Relaxed crystal structures

Pd9B (P-31m), relaxed in r2SCAN:
{"group": "P-31m", "cell": {"a": 4.88, "c": 6.939}, "sites": [["B", "1a", 0, 0, 0], ["Pd", "6k", 0.341, 0, 0.1736], ["Pd", "1b", 0, 0, 0.5], ["Pd", "2d", "1/3", "2/3", 0.5]]}

Pd9B2 (P-31m), relaxed in r2SCAN:
{"group": "P-31m", "cell": {"a": 4.99, "c": 6.994}, "sites": [["B", "2c", "1/3", "2/3", 0], ["Pd", "6k", 0.3296, 0, 0.1774], ["Pd", "1b", 0, 0, 0.5], ["Pd", "2d", "1/3", "2/3", 0.5]]}

Pd15B2 (P3), relaxed in r2SCAN:
{"group": "P3", "cell": {"a": 4.88, "c": 11.717}, "sites": [["B", "1b", "1/3", "2/3", 0.106], ["B", "1c", "2/3", "1/3", 0.8846], ["Pd", "3d", 0.3243, 0, -0.0048], ["Pd", "3d", 0.3335, 0.3247, 0.2046], ["Pd", "3d", 0.3264, 0.3331, 0.7844], ["Pd", "1a", 0, 0, 0.3982], ["Pd", "1b", "1/3", "2/3", 0.3987], ["Pd", "1c", "2/3", "1/3", 0.3975], ["Pd", "3d", 0.3341, 0.0012, 0.5891]]}

Pd6B (C2), relaxed in r2SCAN:
{"group": "C2", "cell": {"a": 9.841, "b": 5.684, "c": 14.058, "beta": 89.99}, "sites": [["Pd", "2a", 0, 0.2389, 0], ["Pd", "2a", 0, 0.7299, 0], ["Pd", "4c", 0.2543, -0.0125, -0.0042], ["Pd", "4c", 0.174, 0.2452, 0.1723], ["Pd", "4c", 0.1726, 0.7357, 0.1735], ["Pd", "4c", 0.4171, -0.0022, 0.1676], ["Pd", "4c", 0.4186, 0.4882, 0.172], ["Pd", "4c", 0.3337, 0.2515, 0.3407], ["Pd", "4c", 0.3287, 0.7535, 0.3406], ["Pd", "4c", 0.085, 0.5108, 0.3403], ["Pd", "4c", 0.0848, 0.9991, 0.3408], ["Pd", "2b", 0, 0.2543, 0.5], ["Pd", "2b", 0, 0.754, 0.5], ["Pd", "4c", 0.2499, 0.0027, 0.5003], ["B", "4c", 0.0946, 0.9818, 0.0861], ["B", "4c", -0.0018, 0.2578, 0.2595]]}

Pd36B7 (C2), relaxed in r2SCAN:
{"group": "C2", "cell": {"a": 9.88, "b": 5.7, "c": 21.229, "beta": 90.09}, "sites": [["B", "2a", 0, 0, 0], ["B", "4c", 0.9048, 0.2853, 0.1135], ["B", "4c", 0.0944, 0.2833, 0.227], ["B", "4c", -0.0019, 0.0079, 0.3413], ["Pd", "4c", 0.0815, 0.2717, 0.0568], ["Pd", "4c", 0.0839, 0.7653, 0.0595], ["Pd", "4c", 0.8273, 1.0175, 0.0567], ["Pd", "4c", 0.3296, 0.0289, 0.0539], ["Pd", "4c", -0.0005, 0.5356, 0.1702], ["Pd", "4c", -0.0013, 1.0266, 0.1704], ["Pd", "4c", 0.745, 0.2782, 0.1725], ["Pd", "4c", 0.2537, 0.2765, 0.1673], ["Pd", "4c", 0.1727, 0.53, 0.2843], ["Pd", "4c", 0.1736, 1.0198, 0.2838], ["Pd", "4c", 0.9186, 0.2775, 0.2836], ["Pd", "4c", 0.4166, 0.2673, 0.2808], ["Pd", "4c", 0.0849, 0.2663, 0.3949], ["Pd", "4c", 0.0849, 0.7543, 0.3945], ["Pd", "4c", 0.8287, 0.0122, 0.3947], ["Pd", "4c", 0.3336, 0.0139, 0.395], ["Pd", "2b", 0, 0.011, 0.5], ["Pd", "2b", 0, 0.5112, 0.5], ["Pd", "4c", 0.25, 0.2627, 0.5002]]}

Pd6B (Fddd), relaxed in r2SCAN:
{"group": "Fddd", "origin": 2, "cell": {"a": 5.707, "b": 8.015, "c": 17.147}, "sites": [["B", "8a", 0.125, 0.125, 0.125], ["Pd", "16f", 0.125, 0.381, 0.125], ["Pd", "32h", 0.3798, 0.1253, 0.2104]]}

Pd6B (R-3), relaxed in r2SCAN:
{"group": "R-3", "cell": {"a": 4.882, "c": 14.31}, "sites": [["B", "3a", 0, 0, 0], ["Pd", "18f", 0.3397, 0.0009, 0.0854]]}
